Relaxed structures from a DFT study of an O vacancy near the interface of amorphous HfO2 on amorphous In2O3

They can include metastable forms and reference structures, such as a clean host or a free molecule. Learned potentials proposed many of the starting structures, and made any amorphous part.

A reaction's end (H2Hf40In52O157), relaxed in r2SCAN:
251
Lattice="11 0 0 0 11 0 0 0 26.2338" pbc="T T T"
O 10.882 9.502 0.005
Hf 7.712 8.146 0.196
Hf 5.597 5.474 0.327
O 9.525 7.148 0.252
O 5.84 9.472 0.263
O 10.999 4.59 0.423
In 1.822 5.706 0.548
O 3.909 6.449 0.521
In 9.848 0.25 0.631
O 1.074 0.847 0.577
O 7.736 0.888 0.753
O 2.724 3.692 1.004
O 2.787 9.679 1.113
In 5.733 0.359 1.395
In 4.313 8.295 1.399
In 0.768 2.936 1.452
O 3.786 1.283 1.595
O 6.526 7.173 1.632
O 8.673 9.341 1.646
O 9.916 1.994 1.899
In 10.722 8.314 1.87
In 7.939 2.867 2.06
O 5.583 4.609 2.112
O 1.508 7.236 2.076
In 2.129 0.163 2.447
O 6.102 2.03 2.653
In 4.18 3.078 2.707
O 1.019 4.749 2.933
O 8.261 4.705 3.118
O 0.191 10.187 3.051
O 5.642 10.176 3.221
O 1.384 1.959 3.317
In 7.504 9.193 3.313
In 6.489 5.952 3.446
O 4.266 7.501 3.378
In 10.177 5.347 3.665
O 10.023 7.47 3.735
In 2.369 6.427 3.784
In 10.3 1.404 3.925
O 8.262 1.961 4.088
O 3.483 4.524 4.189
O 7.13 7.602 4.492
O 2.688 10.543 4.478
In 6.354 0.949 4.576
O 4.335 2.021 4.644
In 1.557 3.607 4.721
O 10.415 3.401 4.762
In 4.261 9.057 4.829
O 7.946 10.409 4.931
In 0.794 9.541 4.984
O 2.252 8.026 5.268
O 6.434 5.043 5.406
In 8.304 3.61 5.465
O 1.237 5.587 5.603
In 8.918 7.537 5.622
O 10.772 0.442 5.711
O 9.258 5.517 5.738
In 4.812 3.757 5.804
In 3.237 0.882 6.116
O 5.146 10.721 6.121
O 6.705 2.419 6.194
O 1.794 2.506 6.488
O 10.381 8.852 6.454
O 4.63 7.987 6.639
In 9.012 10.534 6.666
In 2.65 6.718 6.99
In 10.74 5.027 7.141
In 6.018 6.393 7.123
O 4.21 5.256 7.202
O 7.601 7.897 7.202
O 4.237 2.406 7.407
O 9.594 3.139 7.417
H 2.25 10.9 7.42
In 0.207 1.665 7.545
In 6.019 1.428 7.868
In 5.708 9.395 7.905
O 1.618 4.986 8.149
O 7.421 10.812 8.073
O 10.197 0.029 8.363
O 10.175 6.617 8.444
In 2.933 3.483 8.58
O 7.297 5.185 8.592
O 1.775 7.7 8.588
In 0.137 8.948 8.61
O 4.687 0.07 8.943
In 8.201 7.16 9.136
O 5.917 7.681 9.114
O 1.499 1.972 9.323
In 8.664 3.498 9.35
O 6.63 2.431 9.601
O 9.374 8.881 9.712
O 10.519 4.277 9.833
In 0.861 5.992 9.801
In 2.66 0.159 9.855
In 8.58 10.834 10.004
O 4.026 4.23 10.135
In 6.017 4.52 10.159
O 1.049 9.925 10.36
O 9.307 1.802 10.612
O 6.607 10.04 10.833
In 5.517 0.85 10.872
H 3.594 9.777 10.914
In 0.331 2.813 11.065
O 3.471 7.268 11.229
O 7.877 7.334 11.227
In 5.526 8.04 11.154
O 3.578 1.411 11.297
O 7.841 4.295 11.286
O 0.444 7.157 11.446
O 1.633 4.679 11.517
O 5.711 5.909 11.723
In 9.67 8.274 11.824
In 2.038 8.643 11.752
In 3.648 5.344 11.984
O 8.989 10.29 12.064
In 8.254 2.611 12.43
O 6.711 1.214 12.489
O 0.926 1.547 12.726
In 7.622 5.898 12.746
O 10.227 3.664 12.834
In 0.198 5.506 12.943
In 2.989 2.285 13.105
O 4.468 3.698 13.137
O 5.78 8.665 13.184
In 7.14 10.256 13.186
O 0.175 9.041 13.302
In 10.442 10.976 13.342
O 9.486 6.779 13.412
O 3.058 8.979 13.57
O 9.246 1.58 14.011
O 7.199 3.513 14.173
O 1.609 3.893 14.196
O 3.973 6.065 14.187
O 3.623 0.981 14.586
Hf 0.099 2.644 14.599
O 6.691 6.039 14.594
Hf 4.5 8.076 14.72
O 8.713 9.287 14.669
Hf 5.39 4.332 14.823
O 0.755 6.403 14.752
In 2.212 10.398 14.793
O 6.868 0.358 15.129
O 0.485 0.545 15.137
Hf 10.421 8.026 15.114
Hf 2.416 5.51 15.532
Hf 7.913 2.213 15.606
O 9.681 3.654 15.636
O 1.174 8.819 15.729
O 3.571 3.852 15.933
O 6.155 8.438 15.852
O 3.83 9.752 16.081
Hf 4.899 0.615 16.184
O 5.882 2.61 16.253
O 9.212 6.546 16.27
O 3.32 7.177 16.347
Hf 7.131 6.849 16.456
Hf 8.059 10.075 16.463
O 9.115 0.84 16.579
O 0.876 2.452 16.598
O 5.682 5.368 16.727
O 10.031 9.396 16.89
Hf 9.39 4.751 17.279
Hf 0.068 0.766 17.391
O 1.722 5.061 17.376
Hf 2.258 8.535 17.386
O 8.03 3.246 17.457
O 6.231 10.726 17.469
O 3.646 1.176 17.622
Hf 2.555 3.127 17.65
O 7.831 8.384 17.762
O 1.502 10.424 17.879
Hf 6.233 3.991 18.009
O 0.646 7.497 18.14
O 7.645 5.622 18.249
O 4.388 3.447 18.557
O 10.594 4.462 18.793
Hf 9.9 8.632 18.793
O 8.468 10.395 18.818
O 10.069 1.565 19.036
O 1.484 1.682 18.954
Hf 6.562 9.687 19.116
O 3.16 9.052 19.203
Hf 2.911 0.163 19.368
Hf 1.196 5.835 19.371
O 5.833 7.846 19.365
O 2.118 3.9 19.643
O 3.14 6.271 19.573
O 9.064 7.191 19.897
O 4.955 10.733 19.903
Hf 0.228 2.934 20.132
O 6.129 4.468 20.085
Hf 7.147 6.405 20.204
O 10.495 9.895 20.238
Hf 8.935 0.601 20.426
Hf 4.081 3.676 20.525
Hf 4.024 7.675 20.502
O 7.199 1.8 20.592
O 0.52 7.41 20.665
O 3.66 1.71 20.784
O 7.175 10.243 21.059
O 0.277 4.91 21.194
O 1.924 10.758 21.211
O 9.575 2.49 21.345
O 8.422 5.137 21.293
Hf 5.615 0.78 21.528
O 5.482 6.653 21.501
Hf 0.848 9.099 21.719
Hf 7.445 3.489 21.833
Hf 9.902 6.53 21.834
O 1.082 2.469 21.998
O 3.189 4.724 21.989
O 7.801 7.599 21.986
O 2.794 8.069 22.043
O 5.367 2.854 22.151
O 9.329 0.12 22.373
O 10.017 8.524 22.632
O 4.259 10.927 22.731
Hf 2.468 1.063 22.823
Hf 8.047 9.558 22.878
Hf 1.315 4.445 23.027
O 6.46 4.779 23.204
O 0.652 6.458 23.22
Hf 10.231 1.787 23.287
Hf 6.489 6.801 23.366
O 6.79 0.319 23.526
O 8.207 2.773 23.516
Hf 4.441 4.397 23.618
O 6.167 8.83 23.646
O 0.814 0.601 23.832
O 2.99 2.822 23.821
O 1.165 9.042 23.809
O 9.214 6.28 23.89
O 10.752 3.656 24.016
O 4.563 6.436 23.958
Hf 2.634 7.315 23.999
O 2.499 5.231 24.519
Hf 5.039 10.31 24.535
Hf 10.481 7.874 24.671
O 8.595 9.015 24.791
O 3.146 0.429 24.868
O 3.536 8.912 24.914
O 9.362 1.123 25.025
Hf 7.438 1.775 25.109
In 9.411 4.765 25.342
O 6.897 6.556 25.407
O 4.983 3.878 25.511
O 5.492 1.13 25.589
O 1.292 7.393 25.607
Hf 1.79 10.085 25.554
In 3.537 2.243 25.882
O 7.841 3.616 26.204

A reaction's end (H2Hf40In52O157), relaxed in r2SCAN:
251
Lattice="11 0 0 0 11 0 0 0 26.2338" pbc="T T T"
O 9.537 7.138 0.232
Hf 7.718 8.152 0.189
O 5.856 9.475 0.238
Hf 5.593 5.499 0.305
O 0.02 4.585 0.406
In 1.832 5.706 0.529
O 3.906 6.469 0.497
In 9.873 0.251 0.628
O 1.09 0.848 0.558
O 7.767 0.851 0.723
O 2.737 3.695 0.991
O 2.795 9.671 1.096
In 5.754 0.364 1.374
In 4.333 8.303 1.397
In 0.782 2.939 1.453
O 3.798 1.278 1.582
O 6.513 7.185 1.603
O 8.689 9.312 1.641
In 10.73 8.299 1.839
O 9.935 1.996 1.898
In 7.979 2.905 2.041
O 5.591 4.638 2.09
O 1.516 7.223 2.058
In 2.132 0.153 2.425
O 6.144 2.058 2.576
In 4.21 3.102 2.653
O 1.022 4.737 2.933
O 0.186 10.195 2.995
O 8.286 4.755 3.08
O 5.642 10.196 3.212
O 1.403 1.944 3.318
In 7.513 9.23 3.31
In 6.492 5.972 3.432
O 4.29 7.476 3.366
In 10.194 5.368 3.683
In 2.39 6.401 3.753
O 10.12 7.521 3.789
In 10.313 1.394 3.932
O 8.277 1.996 4.07
O 3.493 4.502 4.194
In 6.407 0.973 4.527
O 7.142 7.623 4.468
O 2.657 10.495 4.485
O 4.44 2.039 4.551
In 1.559 3.592 4.718
O 10.427 3.393 4.787
In 4.256 9.013 4.833
In 0.714 9.421 4.902
O 7.931 10.433 4.945
O 2.248 7.982 5.241
O 6.444 5.056 5.401
In 8.306 3.606 5.482
O 1.233 5.55 5.604
In 8.892 7.54 5.629
O 10.76 0.394 5.71
O 9.246 5.523 5.726
In 4.853 3.746 5.787
In 3.292 0.943 5.896
O 6.702 2.404 6.201
O 5.078 10.7 6.161
O 1.802 2.358 6.437
O 10.37 8.818 6.482
O 4.61 7.918 6.643
In 9.014 10.51 6.689
In 2.638 6.646 6.955
In 10.718 5.031 7.129
In 6.011 6.347 7.148
O 7.574 7.88 7.221
O 4.2 5.171 7.251
O 4.215 2.332 7.363
O 9.565 3.151 7.425
H 2.475 10.03 7.401
In 0.144 1.677 7.526
H 2.462 9.347 7.73
In 5.984 1.357 7.85
In 5.69 9.336 7.915
O 1.584 4.936 8.145
O 7.399 10.774 8.105
O 10.245 10.977 8.4
In 2.981 3.506 8.534
O 10.165 6.615 8.459
O 7.28 5.156 8.616
O 1.769 7.639 8.561
In 0.106 8.863 8.626
O 4.565 10.979 9.031
O 5.903 7.636 9.14
In 8.188 7.134 9.151
O 1.486 2.019 9.313
In 8.64 3.482 9.355
O 6.567 2.385 9.596
In 0.842 5.951 9.806
O 9.377 8.857 9.773
In 2.602 0.306 9.884
O 10.481 4.282 9.884
In 8.578 10.821 10.014
O 3.996 4.123 10.208
In 5.987 4.48 10.171
O 1.287 9.83 10.367
O 9.29 1.794 10.621
In 5.542 0.855 10.873
O 6.589 10.017 10.871
In 0.301 2.816 11.092
In 5.612 7.995 11.193
O 7.809 4.262 11.3
O 7.842 7.29 11.252
O 3.5 7.383 11.27
O 0.379 7.13 11.444
O 3.586 1.106 11.513
O 1.631 4.72 11.546
O 5.687 5.873 11.737
In 9.608 8.252 11.872
In 1.932 8.55 11.911
In 3.633 5.382 11.994
O 8.981 10.289 12.084
In 8.25 2.593 12.443
O 6.697 1.22 12.517
O 0.91 1.547 12.752
In 7.614 5.833 12.777
O 10.207 3.662 12.857
In 0.168 5.5 12.963
In 2.977 2.284 13.145
O 4.448 3.697 13.15
O 5.799 8.658 13.215
In 7.125 10.27 13.206
O 0.175 9.016 13.301
O 9.456 6.766 13.447
In 10.4 10.943 13.419
O 3.1 9.06 13.566
O 9.237 1.583 14.035
O 7.205 3.537 14.188
O 1.593 3.9 14.216
O 3.947 6.086 14.175
Hf 0.095 2.64 14.614
O 6.656 6.057 14.604
O 3.613 1.024 14.661
Hf 4.513 8.091 14.74
O 8.759 9.325 14.672
Hf 5.379 4.334 14.832
O 0.757 6.415 14.753
In 2.229 10.43 14.831
O 6.876 0.36 15.149
O 0.478 0.539 15.162
Hf 10.426 8.02 15.155
Hf 2.414 5.513 15.537
Hf 7.917 2.22 15.622
O 9.68 3.657 15.65
O 1.193 8.821 15.72
O 3.574 3.863 15.937
O 6.17 8.448 15.864
O 3.849 9.75 16.094
Hf 4.916 0.625 16.211
O 5.886 2.614 16.261
O 9.211 6.547 16.278
O 3.332 7.176 16.353
Hf 7.13 6.85 16.472
Hf 8.072 10.083 16.483
O 9.123 0.845 16.591
O 0.884 2.451 16.605
O 5.683 5.369 16.739
O 10.044 9.384 16.897
Hf 9.39 4.751 17.295
Hf 0.079 0.768 17.409
O 1.722 5.059 17.377
Hf 2.268 8.532 17.391
O 8.034 3.242 17.473
O 6.25 10.734 17.489
O 3.663 1.18 17.647
Hf 2.56 3.127 17.659
O 7.84 8.382 17.765
O 1.52 10.426 17.869
Hf 6.238 3.992 18.019
O 0.653 7.491 18.122
O 7.65 5.621 18.254
O 4.393 3.453 18.558
O 10.601 4.461 18.794
Hf 9.919 8.626 18.808
O 8.487 10.389 18.814
O 10.073 1.573 19.036
O 1.49 1.678 18.957
Hf 6.577 9.677 19.124
O 3.162 9.05 19.204
Hf 2.925 0.158 19.377
Hf 1.207 5.833 19.369
O 5.84 7.836 19.354
O 2.128 3.899 19.64
O 3.147 6.277 19.559
O 9.069 7.188 19.893
O 4.965 10.712 19.914
Hf 0.237 2.935 20.136
O 6.134 4.467 20.089
Hf 7.153 6.402 20.212
O 10.515 9.904 20.232
Hf 8.944 0.603 20.425
Hf 4.094 3.668 20.529
Hf 4.035 7.672 20.498
O 7.208 1.799 20.582
O 0.521 7.416 20.642
O 3.673 1.703 20.78
O 7.196 10.241 21.051
O 0.292 4.912 21.186
O 1.935 10.757 21.209
O 9.585 2.49 21.34
O 8.436 5.13 21.283
Hf 5.633 0.772 21.534
O 5.49 6.656 21.501
Hf 0.862 9.097 21.714
Hf 7.459 3.483 21.829
Hf 9.912 6.526 21.829
O 1.098 2.47 21.991
O 3.206 4.727 21.981
O 7.811 7.596 21.976
O 2.801 8.062 22.034
O 5.379 2.846 22.149
O 9.343 0.12 22.366
O 10.028 8.524 22.619
O 4.268 10.92 22.721
Hf 2.484 1.063 22.819
Hf 8.06 9.558 22.873
Hf 1.329 4.445 23.021
O 6.473 4.777 23.189
O 0.664 6.46 23.205
Hf 10.246 1.787 23.284
Hf 6.508 6.799 23.366
O 6.799 0.314 23.503
O 8.219 2.761 23.504
Hf 4.457 4.394 23.614
O 6.178 8.826 23.631
O 0.831 0.598 23.823
O 3.001 2.824 23.812
O 1.177 9.042 23.795
O 9.223 6.282 23.871
O 10.761 3.662 24
O 4.585 6.431 23.965
Hf 2.649 7.315 23.994
O 2.512 5.232 24.508
Hf 5.053 10.307 24.526
Hf 10.492 7.878 24.657
O 8.603 9.012 24.778
O 3.162 0.429 24.855
O 3.547 8.915 24.895
O 9.389 1.123 25.014
Hf 7.461 1.771 25.109
In 9.428 4.778 25.338
O 6.925 6.548 25.396
O 4.995 3.882 25.505
Hf 1.801 10.088 25.54
O 5.509 1.133 25.569
O 1.3 7.393 25.59
In 3.55 2.239 25.872
O 7.872 3.603 26.182
O 10.89 9.499 26.21

A reaction's end (H2Hf40In52O157), relaxed in r2SCAN:
251
Lattice="11 0 0 0 11 0 0 0 26.2338" pbc="T T T"
O 9.54 7.117 0.23
Hf 7.673 8.111 0.215
O 5.795 9.37 0.293
O 0.018 4.589 0.409
Hf 5.775 5.354 0.351
In 1.895 5.634 0.45
O 4.035 6.311 0.439
O 1.02 0.843 0.547
In 9.795 0.217 0.631
O 7.686 0.883 0.733
O 2.718 3.645 0.995
O 2.719 9.693 1.056
In 4.093 8.184 1.284
In 5.701 0.274 1.409
In 0.742 2.917 1.421
O 3.752 1.226 1.589
O 6.712 6.941 1.572
O 8.677 9.338 1.599
In 10.819 8.234 1.748
O 9.847 2.024 1.836
O 1.701 7.204 1.973
In 7.854 2.897 2.071
O 5.6 4.519 2.155
In 2.094 0.131 2.45
O 6.062 1.96 2.646
In 4.164 3.01 2.714
O 1.012 4.728 2.947
O 0.213 10.087 2.896
O 8.239 4.702 3.178
O 1.318 1.923 3.286
O 4.374 7.393 3.283
In 7.605 9.28 3.334
O 5.685 10.161 3.284
In 6.416 5.985 3.465
In 10.172 5.362 3.672
In 2.427 6.291 3.71
In 10.209 1.443 3.837
O 10.258 7.542 3.781
O 8.2 1.96 4.074
O 3.454 4.423 4.226
O 7.206 7.636 4.431
O 2.658 10.403 4.479
In 6.331 0.911 4.58
O 4.274 1.936 4.65
O 10.366 3.393 4.742
In 1.508 3.51 4.75
In 4.301 8.951 4.769
In 0.733 9.222 4.775
O 8.039 10.433 4.998
O 2.315 7.86 5.175
In 8.239 3.647 5.42
O 6.369 5.045 5.412
O 10.854 0.298 5.466
O 1.228 5.478 5.618
In 8.919 7.607 5.632
O 9.227 5.579 5.69
H 0.537 0.955 5.839
In 4.792 3.672 5.815
In 3.202 0.751 6.091
O 6.626 2.425 6.17
O 5.164 10.668 6.153
O 1.479 2.074 6.369
O 10.437 8.853 6.507
O 4.653 7.873 6.601
In 9.152 10.617 6.714
In 2.654 6.619 6.946
In 10.69 5.026 7.072
In 6.026 6.301 7.167
O 7.586 7.876 7.224
O 9.434 3.171 7.344
O 4.215 5.123 7.32
O 4.114 2.273 7.422
H 2.396 10.758 7.63
In 6.005 1.347 7.815
In 5.833 9.293 7.816
In 0.169 2.083 8.079
O 1.607 4.862 8.119
O 7.518 10.814 8.098
O 10.387 0.136 8.366
O 1.704 7.552 8.532
O 7.268 5.164 8.635
O 10.087 6.369 8.573
In 0.291 9.042 8.619
In 3.113 3.595 8.663
O 4.811 10.9 8.969
O 5.936 7.639 9.145
In 8.215 7.159 9.156
In 8.616 3.479 9.33
O 1.744 2.041 9.501
In 2.772 0.178 9.556
O 6.575 2.417 9.558
O 10.672 3.854 9.593
O 9.505 8.875 9.711
In 0.821 5.908 9.773
In 8.653 10.807 10.022
In 6.042 4.517 10.23
O 1.403 9.85 10.327
O 4.076 4.073 10.373
O 9.281 1.766 10.622
In 5.66 0.807 10.79
O 6.681 9.973 10.904
In 0.424 2.802 11.207
In 5.638 7.99 11.193
O 7.905 4.298 11.282
O 7.899 7.304 11.253
O 3.528 7.373 11.274
O 3.685 0.849 11.353
O 0.414 7.116 11.439
O 1.617 4.736 11.51
O 5.728 5.881 11.805
In 9.67 8.262 11.853
In 1.961 8.569 11.89
In 3.637 5.4 12.052
O 9.011 10.283 12.106
In 8.283 2.593 12.42
O 6.69 1.248 12.502
O 1.118 1.66 12.847
O 10.232 3.68 12.814
In 7.66 5.858 12.809
In 3.208 2.08 12.927
In 0.214 5.527 13.021
O 4.403 3.69 13.186
O 5.806 8.65 13.22
In 7.098 10.278 13.17
O 0.203 9.021 13.312
O 9.49 6.787 13.469
O 3.11 9.054 13.564
In 10.214 10.812 13.695
O 9.275 1.627 14.028
O 7.2 3.538 14.16
O 3.977 6.096 14.201
O 1.482 4.11 14.287
O 3.687 0.989 14.606
Hf 0.166 2.668 14.596
O 6.694 6.047 14.64
O 8.79 9.377 14.681
Hf 5.379 4.341 14.846
O 0.797 6.529 14.789
Hf 4.517 8.12 14.759
In 2.235 10.454 14.787
O 6.889 0.37 15.14
O 0.499 0.56 15.184
Hf 10.454 8.011 15.2
Hf 7.931 2.244 15.607
O 9.684 3.662 15.636
Hf 2.42 5.54 15.562
O 1.188 8.903 15.741
O 6.2 8.474 15.858
O 3.564 3.876 15.951
O 3.847 9.776 16.092
Hf 4.919 0.639 16.212
O 5.888 2.633 16.25
O 9.207 6.561 16.293
O 3.344 7.221 16.366
Hf 7.123 6.858 16.498
Hf 8.053 10.099 16.513
O 9.126 0.851 16.576
O 0.895 2.472 16.6
O 5.666 5.375 16.753
O 10.029 9.399 16.917
Hf 9.39 4.75 17.278
Hf 0.079 0.796 17.421
O 1.714 5.081 17.39
Hf 2.262 8.567 17.391
O 8.03 3.249 17.464
O 6.241 10.751 17.495
O 3.639 1.19 17.628
Hf 2.557 3.149 17.663
O 7.838 8.395 17.782
O 1.486 10.443 17.92
Hf 6.234 3.994 18.025
O 0.64 7.507 18.096
O 7.644 5.621 18.258
O 4.392 3.444 18.567
O 10.59 4.47 18.786
Hf 9.916 8.638 18.823
O 8.464 10.415 18.817
O 10.054 1.591 19.045
O 1.475 1.707 18.959
Hf 6.56 9.696 19.141
O 3.172 9.087 19.189
O 5.826 7.855 19.333
Hf 2.912 0.185 19.382
Hf 1.19 5.849 19.357
O 3.121 6.311 19.538
O 2.119 3.92 19.645
O 9.039 7.211 19.902
O 4.956 10.746 19.92
Hf 0.217 2.953 20.14
O 6.123 4.469 20.092
Hf 7.134 6.412 20.208
O 10.48 9.933 20.249
Hf 8.928 0.616 20.438
Hf 4.082 3.676 20.537
Hf 4.014 7.698 20.478
O 7.19 1.812 20.599
O 0.48 7.447 20.606
O 3.645 1.717 20.799
O 7.179 10.253 21.064
O 0.267 4.923 21.178
O 1.906 10.776 21.203
O 8.421 5.138 21.274
O 9.562 2.501 21.359
O 5.461 6.669 21.453
Hf 5.618 0.786 21.555
Hf 0.834 9.114 21.705
Hf 7.436 3.503 21.84
Hf 9.89 6.533 21.823
O 1.071 2.483 21.992
O 3.178 4.728 21.977
O 7.781 7.595 21.99
O 2.769 8.102 22.001
O 5.358 2.853 22.161
O 9.312 0.133 22.387
O 10.001 8.53 22.611
O 4.242 10.923 22.727
Hf 2.457 1.079 22.814
Hf 8.043 9.559 22.886
Hf 1.305 4.443 23.01
O 6.427 4.812 23.163
O 0.685 6.481 23.156
Hf 10.203 1.804 23.307
Hf 6.42 6.835 23.343
O 6.77 0.348 23.525
O 8.181 2.805 23.539
Hf 4.423 4.408 23.622
O 6.131 8.864 23.602
O 0.794 0.616 23.829
O 2.97 2.834 23.807
O 1.149 9.056 23.782
O 9.266 6.266 23.869
O 4.497 6.466 23.857
O 10.743 3.672 24.014
Hf 2.596 7.328 23.954
O 2.488 5.227 24.508
Hf 5 10.293 24.533
Hf 10.466 7.876 24.646
O 3.126 0.444 24.834
O 8.561 8.977 24.774
O 3.498 8.908 24.913
O 9.319 1.146 25.034
Hf 7.386 1.781 25.112
O 6.888 6.558 25.33
In 9.408 4.795 25.368
O 5.02 3.817 25.471
Hf 1.731 10.141 25.511
O 5.463 1.071 25.605
O 1.269 7.361 25.579
In 3.548 2.226 25.878
O 7.745 3.713 26.226
O 10.845 9.493 26.159
